Relaxed structures: Fm-3m Co2MnSi(110) on R-3m B6As(01-12)

3 cells of Co2MnSi(110) on 2 of B6As(01-12), with [001] along [01-1-1]; the film is strained by +3.7% and −4.7% in the plane and +0.5% along its normal. The learned potential PET-MAD placed the film on the substrate, for up to three pairs of terminations. DFT then relaxed up to 6 Å on each side of the interface, with the rest of the substrate held and the rest of the film rigid, and the same atoms of each slab alone.

The interface (20 As, 120 B, 36 Co, 18 Mn and 18 Si atoms), relaxed in r2SCAN+rVV10:
212
Lattice="5.3108 0 0 0 12.26 0 0 0 43.2" pbc="T T F"
B 3.676 3.069 6.586
B 3.676 9.199 6.586
B 5.069 2.263 6.691
B 5.069 3.874 6.693
B 5.069 8.393 6.691
B 5.069 10.004 6.693
As 2.545 -0.001 6.75
As 2.545 6.129 6.75
B 3.617 1.594 7.444
B 3.618 4.538 7.447
B 3.617 7.724 7.444
B 3.618 10.668 7.447
B 0.916 3.068 7.767
B 0.916 9.198 7.767
B 2.628 3.066 7.949
B 2.628 9.196 7.949
B 5.209 1.631 8.259
B 5.207 4.504 8.262
B 5.209 7.761 8.259
B 5.207 10.634 8.262
As 0.968 0.002 8.6
As 0.968 6.133 8.6
B 3.733 2.108 9.17
B 3.731 4.021 9.173
B 3.733 8.238 9.17
B 3.731 10.151 9.173
B 5.227 3.066 9.258
B 5.227 9.196 9.258
B 1.864 0 10.377
B 3.347 0.954 10.445
B 3.347 5.176 10.445
B 1.864 6.13 10.377
B 3.347 7.084 10.445
B 3.347 11.306 10.445
As 0.895 3.064 10.998
As 0.895 9.194 10.998
B 1.884 1.383 11.409
B 1.884 4.747 11.409
B 1.884 7.513 11.409
B 1.884 10.877 11.409
B 4.444 0 11.662
B 4.444 6.13 11.662
B 0.883 0 11.905
B 0.883 6.13 11.905
B 3.443 1.383 12.157
B 3.443 4.747 12.157
B 3.443 7.513 12.157
B 3.443 10.877 12.157
As 4.429 3.065 12.579
As 4.429 9.195 12.579
B 1.979 0.95 13.131
B 1.979 5.18 13.131
B 1.979 7.08 13.131
B 1.979 11.31 13.131
B 3.48 0 13.195
B 3.48 6.13 13.195
B 0.074 3.065 14.33
B 0.074 9.195 14.33
B 1.575 2.115 14.394
B 1.575 4.014 14.394
B 1.575 8.245 14.394
B 1.575 10.145 14.394
As 4.436 0 14.946
As 4.436 6.13 14.946
B 0.111 1.682 15.368
B 0.111 4.448 15.368
B 0.111 7.812 15.368
B 0.111 10.578 15.368
B 2.671 3.065 15.62
B 2.671 9.195 15.62
B 4.42 3.065 15.863
B 4.42 9.195 15.863
B 1.67 1.682 16.116
B 1.67 4.448 16.116
B 1.67 7.812 16.116
B 1.67 10.578 16.116
As 2.656 0 16.537
As 2.656 6.13 16.537
B 0.206 2.115 17.089
B 0.206 4.014 17.089
B 0.206 8.245 17.089
B 0.206 10.145 17.089
B 1.707 3.065 17.153
B 1.707 9.195 17.153
B 3.612 0 18.288
B 3.612 6.13 18.288
B 5.113 0.95 18.352
B 5.113 5.18 18.352
B 5.113 7.08 18.352
B 5.113 11.31 18.352
As 2.663 3.065 18.904
As 2.663 9.195 18.904
B 3.649 1.383 19.326
B 3.649 4.747 19.326
B 3.649 7.513 19.326
B 3.649 10.877 19.326
B 0.898 0 19.578
B 0.898 6.13 19.578
B 2.647 0 19.821
B 2.647 6.13 19.821
B 5.208 1.383 20.074
B 5.208 4.747 20.074
B 5.208 7.513 20.074
B 5.208 10.877 20.074
As 0.884 3.065 20.481
As 0.884 9.195 20.492
B 3.743 7.075 21.03
B 3.742 11.315 21.03
B 3.744 0.952 21.056
B 3.745 5.178 21.057
B 5.241 6.132 21.119
B 5.24 12.258 21.118
B 1.819 3.065 22.234
B 1.863 9.196 22.227
B 3.32 2.107 22.347
B 3.318 4.024 22.347
B 3.362 8.243 22.266
B 3.361 10.148 22.267
As 0.869 6.144 22.887
As 0.869 12.247 22.885
B 1.836 1.666 23.275
B 1.833 4.463 23.275
B 1.91 7.797 23.269
B 1.909 10.595 23.269
B 4.492 9.196 23.461
B 4.398 3.067 23.59
B 0.821 3.063 23.708
B 0.929 9.195 23.738
B 3.49 7.805 23.95
B 3.489 10.585 23.951
B 3.394 1.661 24.081
B 3.391 4.47 24.082
As 4.418 6.162 24.562
As 4.418 12.227 24.561
B 1.901 2.204 24.924
B 1.9 3.922 24.924
B 2.059 8.311 24.957
B 3.603 9.195 24.955
B 2.058 10.078 24.957
B 3.41 3.065 25.167
Mn 3.069 1.049 26.679
Mn 3.07 5.077 26.681
Co 1.654 7.201 26.729
Co 1.656 11.185 26.732
Co 1.673 3.064 26.834
Co 4.446 7.118 26.76
Co 4.446 11.266 26.758
Co 4.5 3.063 26.899
Mn 3.005 9.193 26.895
Si 0.427 1.06 26.993
Si 0.425 5.065 26.997
Si 0.4 9.193 26.992
Co 1.767 1.025 28.827
Co 4.37 1.022 28.83
Co 1.767 5.108 28.828
Co 4.369 5.11 28.833
Mn 0.403 7.146 28.831
Si 3.061 7.149 28.798
Mn 0.403 11.245 28.831
Si 3.061 11.243 28.797
Mn 0.429 3.065 28.917
Si 3.075 3.065 28.856
Co 1.734 9.196 28.891
Co 4.368 9.196 28.861
Si 0.412 1.012 30.835
Si 0.412 5.114 30.836
Co 1.742 7.148 30.83
Co 4.382 7.15 30.831
Co 1.742 11.239 30.829
Co 4.382 11.236 30.831
Mn 3.069 1.018 30.852
Co 1.757 3.063 30.864
Co 4.393 3.063 30.855
Mn 3.068 5.109 30.853
Si 0.401 9.193 30.865
Mn 3.062 9.194 30.868
Co 1.739 1.023 32.842
Co 4.394 1.023 32.842
Mn 0.411 3.066 32.842
Si 3.067 3.066 32.842
Co 1.739 5.11 32.842
Co 4.394 5.11 32.842
Mn 0.411 7.153 32.842
Si 3.067 7.153 32.842
Co 1.739 9.196 32.842
Co 4.394 9.196 32.842
Mn 0.411 11.24 32.842
Si 3.067 11.24 32.842
Si 0.411 1.023 34.823
Mn 3.067 1.023 34.823
Co 1.739 3.066 34.823
Co 4.394 3.066 34.823
Si 0.411 5.11 34.823
Mn 3.067 5.11 34.823
Co 1.739 7.153 34.823
Co 4.394 7.153 34.823
Si 0.411 9.196 34.823
Mn 3.067 9.196 34.823
Co 1.739 11.24 34.823
Co 4.394 11.24 34.823
Co 1.739 1.023 36.805
Co 4.394 1.023 36.805
Mn 0.411 3.066 36.805
Si 3.067 3.066 36.805
Co 1.739 5.11 36.805
Co 4.394 5.11 36.805
Mn 0.411 7.153 36.805
Si 3.067 7.153 36.805
Co 1.739 9.196 36.805
Co 4.394 9.196 36.805
Mn 0.411 11.24 36.805
Si 3.067 11.24 36.805

The strained slab of Fm-3m Co2MnSi(110) alone (36 Co, 18 Mn and 18 Si atoms), relaxed in r2SCAN+rVV10:
72
Lattice="5.3108 0 0 0 12.26 0 0 0 23.04" pbc="T T F"
Mn 3.447 1.023 6.466
Co 2.064 3.066 6.513
Co 4.831 3.066 6.513
Mn 3.447 5.109 6.466
Co 2.064 7.153 6.513
Co 4.831 7.153 6.513
Mn 3.447 9.196 6.466
Co 2.064 11.239 6.513
Co 4.831 11.239 6.513
Si 0.792 1.023 6.614
Si 0.792 5.109 6.614
Si 0.792 9.196 6.614
Co 2.129 1.022 8.53
Co 4.765 1.022 8.53
Mn 0.792 3.066 8.525
Si 3.447 3.066 8.487
Co 2.129 5.109 8.53
Co 4.765 5.109 8.53
Mn 0.792 7.153 8.525
Si 3.447 7.153 8.487
Co 2.129 9.196 8.53
Co 4.765 9.196 8.53
Mn 0.792 11.239 8.525
Si 3.447 11.239 8.487
Si 0.792 1.023 10.51
Mn 3.447 1.023 10.524
Co 2.128 3.066 10.515
Co 4.767 3.066 10.515
Si 0.792 5.109 10.51
Mn 3.447 5.109 10.524
Co 2.128 7.153 10.515
Co 4.767 7.153 10.515
Si 0.792 9.196 10.51
Mn 3.447 9.196 10.524
Co 2.128 11.239 10.515
Co 4.767 11.239 10.515
Co 2.12 1.023 12.511
Co 4.775 1.023 12.511
Mn 0.792 3.066 12.511
Si 3.447 3.066 12.511
Co 2.12 5.109 12.511
Co 4.775 5.109 12.511
Mn 0.792 7.153 12.511
Si 3.447 7.153 12.511
Co 2.12 9.196 12.511
Co 4.775 9.196 12.511
Mn 0.792 11.239 12.511
Si 3.447 11.239 12.511
Si 0.792 1.023 14.492
Mn 3.447 1.023 14.492
Co 2.12 3.066 14.492
Co 4.775 3.066 14.492
Si 0.792 5.109 14.492
Mn 3.447 5.109 14.492
Co 2.12 7.153 14.492
Co 4.775 7.153 14.492
Si 0.792 9.196 14.492
Mn 3.447 9.196 14.492
Co 2.12 11.239 14.492
Co 4.775 11.239 14.492
Co 2.12 1.023 16.473
Co 4.775 1.023 16.473
Mn 0.792 3.066 16.473
Si 3.447 3.066 16.473
Co 2.12 5.109 16.473
Co 4.775 5.109 16.473
Mn 0.792 7.153 16.473
Si 3.447 7.153 16.473
Co 2.12 9.196 16.473
Co 4.775 9.196 16.473
Mn 0.792 11.239 16.473
Si 3.447 11.239 16.473
